Relaxed surfaces of La6Ir3Zn (P21/m)

Miller indices refer to the conventional cell with roughly a = 12.3 Å, b = 4.3 Å, c = 12.3 Å, beta = 110.0°. A slab's termination, or an adsorbate's site, needn't be the most stable one. Unless it was free, the lattice is the bulk crystal's, which may come from another functional.

A (20-1) slab (12 Ir, 24 La and 4 Zn atoms), relaxed in r2SCAN:
40
Lattice="4.2648 0 0 0 23.5368 0 0 0 26.5645" pbc="T T F"
Zn 1.066 8.669 8.191
La 3.199 6.367 8.432
La 1.066 19.02 8.623
La 3.199 11.036 8.716
Ir 1.066 13.006 8.845
La 3.199 22.891 8.929
La 3.199 14.85 8.956
La 1.066 2.936 9.079
Ir 3.199 17.711 9.97
Ir 1.066 5.684 10.125
Ir 1.066 21.552 10.152
Ir 3.199 1.828 10.538
La 1.066 8.513 11.369
La 1.066 12.412 11.534
La 3.199 20.204 11.54
Ir 3.199 10.406 11.578
La 1.066 16.827 11.648
La 3.199 4.568 11.723
La 1.066 0.487 12.017
Zn 3.199 14.747 12.582
Zn 1.066 19.574 13.982
La 3.199 10.298 14.548
La 1.066 6.216 14.841
La 3.199 17.494 14.917
Ir 1.066 0.378 14.986
La 1.066 14.117 15.024
La 3.199 21.909 15.03
La 3.199 2.271 15.196
Ir 1.066 8.957 16.027
Ir 3.199 5.1 16.439
Ir 3.199 12.769 16.412
Ir 1.066 16.61 16.594
La 3.199 7.848 17.486
La 1.066 11.43 17.636
La 1.066 19.471 17.608
Ir 3.199 21.315 17.72
La 1.066 23.285 17.848
La 3.199 15.301 17.942
La 1.066 4.417 18.133
Zn 3.199 2.115 18.373

A (10-1) slab (12 Ir, 24 La and 4 Zn atoms), relaxed in r2SCAN:
40
Lattice="4.2648 0 0 0 14.1036 0 0 0 35.4732" pbc="T T F"
La 3.199 7.168 8.264
La 1.066 11.023 9.12
La 1.066 3.708 9.344
Ir 3.199 9.293 9.88
La 3.199 0.237 10.974
Ir 3.199 3.093 11.042
Zn 3.199 5.549 11.086
La 1.066 7.829 11.233
Ir 1.066 12.527 11.564
La 3.199 10.825 12.39
La 1.066 3.451 13.088
Ir 3.199 1.6 13.705
La 1.066 13.878 14.272
Zn 1.066 8.86 14.365
La 3.199 6.483 14.624
Ir 1.066 4.97 15.877
La 3.199 10.464 16.16
La 3.199 3.129 16.267
Ir 1.066 12.302 16.84
La 1.066 7.414 17.684
La 3.199 13.868 17.789
Ir 3.199 8.98 18.633
La 1.066 4.049 19.206
La 1.066 10.818 19.313
Ir 3.199 2.208 19.596
La 1.066 0.695 20.85
Zn 3.199 12.422 21.109
La 3.199 7.404 21.201
Ir 1.066 5.578 21.768
La 3.199 3.727 22.385
La 1.066 10.457 23.084
Ir 3.199 8.755 23.909
La 3.199 13.453 24.24
Zn 1.066 1.629 24.388
Ir 1.066 4.085 24.431
La 1.066 6.942 24.499
Ir 1.066 11.989 25.593
La 3.199 3.471 26.129
La 3.199 10.259 26.353
La 1.066 0.01 27.209

A (30-1) slab (18 Ir, 36 La and 6 Zn atoms), relaxed in r2SCAN with the first 28 atoms held:
60
Lattice="4.2648 0 0 0 34.8457 0 0 0 29.9786" pbc="T T F"
La 3.199 25.974 12.009
Ir 1.066 24.139 12.114
Ir 3.199 29.014 12.094
La 3.199 22.203 12.538
La 3.199 4.649 12.814
La 1.066 0.665 13.22
La 3.199 31.787 13.301
La 3.199 17.986 13.506
La 1.066 28.523 14.021
La 1.066 14.722 14.225
La 3.199 10.998 14.307
La 1.066 7.015 14.712
La 1.066 24.306 14.989
Ir 1.066 17.495 15.432
Ir 3.199 22.37 15.412
La 1.066 20.535 15.517
Zn 3.199 26.749 15.638
Ir 1.066 9.715 15.78
Ir 3.199 13.612 15.815
Zn 1.066 31.423 15.958
La 3.199 2.791 16.078
Ir 1.066 0.956 16.183
Ir 3.199 5.831 16.163
La 3.199 33.867 16.607
La 3.199 16.312 16.883
La 1.066 12.328 17.289
La 3.199 8.605 17.37
La 3.199 29.649 17.574
Zn 1.066 8.351 8.274
Ir 1.066 12.856 8.3
La 3.199 14.597 8.373
La 3.199 10.818 8.494
La 3.199 6.266 9.482
La 1.066 2.925 10.188
La 3.199 34.046 10.317
La 1.066 30.063 10.608
La 1.066 12.815 11.042
Ir 1.066 5.767 11.265
Ir 3.199 10.814 11.373
La 1.066 8.967 11.451
Ir 3.199 1.865 11.647
Zn 3.199 15.206 11.64
Ir 1.066 32.86 11.7
Zn 1.066 19.85 12.096
La 1.066 5.35 18.02
La 1.066 26.387 18.271
La 3.199 22.706 18.392
La 1.066 18.94 18.554
La 1.066 0.953 19.124
Zn 3.199 3.386 19.33
Ir 1.066 29.074 19.401
Ir 3.199 33.87 19.39
Ir 3.199 17.552 19.83
La 1.066 32.083 19.756
Ir 3.199 25.287 19.909
Ir 1.066 21.468 20.018
La 1.066 16.203 20.871
La 3.199 28.033 20.961
La 1.066 24.087 21.312
La 3.199 20.188 21.363

A (001) slab (6 Ir, 12 La and 2 Zn atoms), relaxed in r2SCAN with the first 7 atoms held:
20
Lattice="4.2648 0 0 0 12.2074 0 0 0 26.0914" pbc="T T F"
Zn 3.199 8.019 11.326
La 1.066 10.671 11.722
La 3.199 4.382 12.059
Ir 3.199 0.041 12.851
La 1.066 7.341 13.762
Ir 1.066 4.465 13.895
La 1.066 1.499 14.151
La 1.066 2.936 7.847
La 3.199 10.601 8.247
Ir 3.199 4.272 9.087
Ir 1.066 12.143 9.055
La 1.066 6.286 9.446
La 3.199 1.33 10.339
La 3.199 10.672 15.21
Ir 3.199 7.784 15.804
La 3.199 4.739 15.88
Ir 1.066 11.759 16.866
Zn 1.066 2.279 17.16
La 1.066 8.589 17.423
La 3.199 0.245 18.419
